Relaxed structures: P-3m1 PtSe2(0001) on P63/mmc C(0001)

4 cells of PtSe2(0001) on 9 of C(0001), with [2-1-10] along [11-20]; the film is strained by −1.2% and −1.2% in the plane and +2.0% along its normal. The learned potential PET-MAD placed the film on the substrate, for up to three pairs of terminations. DFT then relaxed up to 6 Å on each side of the interface, with the rest of the substrate held and the rest of the film rigid, and the same atoms of each slab alone.

The interface (72 C, 12 Pt and 24 Se atoms), relaxed in r2SCAN+rVV10:
108
Lattice="7.368 0 0 -3.684 6.3809 0 0 0 40.32" pbc="T T F"
C -0.019 1.413 6.521
C 2.437 1.413 6.521
C 4.893 1.413 6.521
C 1.209 2.122 6.521
C 3.665 2.122 6.521
C 6.121 2.122 6.521
C -1.247 3.541 6.521
C 1.209 3.541 6.521
C 3.665 3.541 6.521
C -0.019 4.249 6.521
C 2.437 4.249 6.521
C 4.893 4.249 6.521
C -2.475 5.668 6.521
C -0.019 5.668 6.521
C 2.437 5.668 6.521
C -1.247 6.376 6.521
C 1.209 6.376 6.521
C 3.665 6.376 6.521
C 1.222 0.707 10.024
C 3.678 0.707 10.024
C 6.134 0.707 10.024
C 1.222 2.125 10.024
C 3.678 2.125 10.024
C 6.134 2.125 10.024
C -0.006 2.834 10.024
C 2.45 2.834 10.024
C 4.906 2.834 10.024
C -0.006 4.252 10.024
C 2.45 4.252 10.024
C 4.906 4.252 10.024
C -1.234 4.961 10.024
C 1.222 4.961 10.024
C 3.678 4.961 10.024
C -1.234 6.379 10.024
C 1.222 6.379 10.024
C 3.678 6.379 10.024
C 0.042 1.385 13.485
C 2.499 1.385 13.485
C 4.955 1.386 13.484
C -1.185 2.095 13.484
C 1.271 2.094 13.485
C 3.727 2.095 13.485
C -1.184 3.513 13.485
C 1.272 3.512 13.485
C 3.728 3.513 13.485
C -2.412 4.221 13.486
C 0.044 4.222 13.484
C 2.5 4.221 13.485
C -2.413 5.639 13.485
C 0.043 5.64 13.484
C 2.498 5.639 13.484
C -3.642 6.348 13.485
C -1.185 6.348 13.485
C 1.271 6.349 13.484
C 1.293 0.647 16.905
C 3.748 0.65 16.906
C 6.206 0.647 16.906
C -1.161 2.065 16.91
C 1.295 2.065 16.904
C 3.749 2.068 16.912
C 0.067 2.774 16.904
C 2.521 2.777 16.909
C 4.979 2.774 16.919
C -2.391 4.192 16.923
C 0.065 4.192 16.907
C 2.519 4.195 16.913
C -1.163 4.901 16.915
C 1.291 4.904 16.906
C 3.749 4.901 16.92
C -3.618 6.319 16.912
C -1.162 6.319 16.907
C 1.292 6.322 16.904
Se 1.498 0.025 20.361
Se 5.182 0.028 20.361
Se -0.348 3.218 20.36
Se 3.342 3.22 20.36
Pt -0.344 1.091 21.697
Pt 3.34 1.092 21.696
Pt -2.187 4.282 21.7
Pt 1.497 4.282 21.695
Se 1.498 2.156 23.011
Se 5.182 2.154 23.012
Se -0.343 5.346 23.013
Se 3.338 5.346 23.012
Se 1.496 0.029 25.788
Se 5.18 0.029 25.788
Se -0.346 3.219 25.788
Se 3.338 3.219 25.788
Pt -0.346 1.092 27.117
Pt 3.338 1.092 27.117
Pt -2.188 4.282 27.117
Pt 1.496 4.282 27.117
Se 1.496 2.155 28.446
Se 5.18 2.155 28.446
Se -0.346 5.346 28.446
Se 3.338 5.346 28.446
Se 1.498 0.026 31.184
Se 5.182 0.026 31.184
Se -0.344 3.216 31.184
Se 3.34 3.216 31.184
Pt -0.343 1.089 32.497
Pt 3.341 1.089 32.497
Pt -2.185 4.279 32.497
Pt 1.499 4.279 32.497
Se 1.499 2.152 33.834
Se 5.183 2.152 33.834
Se -0.343 5.343 33.834
Se 3.341 5.343 33.834

The strained slab of P-3m1 PtSe2(0001) alone (12 Pt and 24 Se atoms), relaxed in r2SCAN+rVV10:
36
Lattice="7.368 0 0 -3.684 6.3809 0 0 0 26.88" pbc="T T F"
Se 1.5 0.025 6.726
Se 5.184 0.026 6.725
Se -0.342 3.216 6.724
Se 3.342 3.217 6.725
Pt -0.342 1.09 8.06
Pt 3.342 1.09 8.06
Pt -2.184 4.279 8.061
Pt 1.499 4.28 8.06
Se 1.499 2.152 9.374
Se 5.184 2.152 9.375
Se -0.343 5.343 9.374
Se 3.341 5.343 9.374
Se 1.499 0.033 12.11
Se 5.183 0.033 12.11
Se -0.343 3.223 12.11
Se 3.341 3.223 12.11
Pt -0.343 1.097 13.439
Pt 3.341 1.097 13.439
Pt -2.185 4.287 13.439
Pt 1.499 4.287 13.439
Se 1.499 2.16 14.768
Se 5.183 2.16 14.768
Se -0.343 5.35 14.768
Se 3.341 5.35 14.768
Se 1.502 0.03 17.506
Se 5.186 0.03 17.506
Se -0.34 3.221 17.506
Se 3.344 3.221 17.506
Pt -0.339 1.093 18.819
Pt 3.345 1.093 18.819
Pt -2.181 4.284 18.819
Pt 1.503 4.284 18.819
Se 1.502 2.156 20.156
Se 5.186 2.156 20.156
Se -0.34 5.347 20.156
Se 3.344 5.347 20.156
